Relaxed crystal structures

N2O (Pnma), relaxed in rev-vdW-DF2:
{"group": "Pnma", "cell": {"a": 6.597, "b": 5.279, "c": 5.517}, "sites": [["N", "4c", 0.1206, 0.25, 0.3548], ["N", "4c", 0.1317, 0.25, 1.1491], ["O", "4c", 0.1081, 0.25, 0.5701]]}

SiOS (Pnma), relaxed in rev-vdW-DF2:
{"group": "Pnma", "cell": {"a": 4.918, "b": 3.306, "c": 13.355}, "sites": [["Si", "4c", 0.1757, 0.25, 0.3199], ["S", "4c", 0.2639, 0.75, 0.4157], ["O", "4c", 0.8578, 0.25, 0.2832]]}

BOI (Pnma), relaxed in rev-vdW-DF2:
{"group": "Pnma", "cell": {"a": 4.45, "b": 7.261, "c": 8.657}, "sites": [["B", "4c", 0.1138, 0.25, 0.3229], ["I", "4c", 0.2499, 0.25, 0.5629], ["O", "4c", 0.8111, 0.25, 0.2971]]}

CO2 (Pnma), relaxed in rev-vdW-DF2:
{"group": "Pnma", "cell": {"a": 6.229, "b": 5.457, "c": 5.508}, "sites": [["C", "4c", 0.1281, 0.25, 0.3836], ["O", "4c", 0.1433, 0.25, 0.1717], ["O", "4c", 0.1116, 0.25, 0.5953]]}

SiOSe (Pnma), relaxed in rev-vdW-DF2:
{"group": "Pnma", "cell": {"a": 4.922, "b": 3.501, "c": 14.165}, "sites": [["Si", "4c", 0.1721, 0.25, 0.3162], ["Se", "4c", 0.2643, 0.75, 0.4149], ["O", "4c", 0.8543, 0.25, 0.2811]]}

SbOCl (Pnma), relaxed in r2SCAN+D4:
{"group": "Pnma", "cell": {"a": 10.257, "b": 4.141, "c": 6.312}, "sites": [["Sb", "4c", 0.058, 0.25, 0.8115], ["Cl", "4c", 0.2772, 0.25, 0.9609], ["O", "4c", 0.9609, 0.25, 0.0876]]}

BiOF (Pnma), relaxed in r2SCAN+D4:
{"group": "Pnma", "cell": {"a": 8.147, "b": 3.977, "c": 5.895}, "sites": [["Bi", "4c", 0.1058, 0.25, 0.7921], ["F", "4c", 0.3663, 0.25, 0.9686], ["O", "4c", 0.8938, 0.25, 0.0246]]}

SbOF (Pnma), relaxed in rev-vdW-DF2:
{"group": "Pnma", "cell": {"a": 10.718, "b": 4.197, "c": 4.655}, "sites": [["Sb", "4c", 0.1231, 0.25, 0.0003], ["F", "4c", 0.1253, 0.25, 0.4361], ["O", "4c", 0.9356, 0.25, -0.0259]]}

BOBr (Pnma), relaxed in rev-vdW-DF2:
{"group": "Pnma", "cell": {"a": 4.432, "b": 6.802, "c": 7.945}, "sites": [["B", "4c", 0.1229, 0.25, 0.3288], ["Br", "4c", 0.2511, 0.25, 0.5622], ["O", "4c", 0.8187, 0.25, 0.3028]]}

SbOF (Pnma), relaxed in rev-vdW-DF2:
{"group": "Pnma", "cell": {"a": 6.208, "b": 4.1, "c": 8.335}, "sites": [["Sb", "4c", 0.7917, 0.25, 0.0404], ["F", "4c", 0.8738, 0.25, 0.2718], ["O", "4c", 0.0913, 0.25, 0.9437]]}

TmHO (Pnma), relaxed in rev-vdW-DF2:
{"group": "Pnma", "cell": {"a": 7.377, "b": 3.686, "c": 5.21}, "sites": [["Tm", "4c", 0.1248, 0.25, 0.2239], ["O", "4c", 0.356, 0.25, 0.4907], ["H", "4c", 0.3989, 0.25, 0.9899]]}
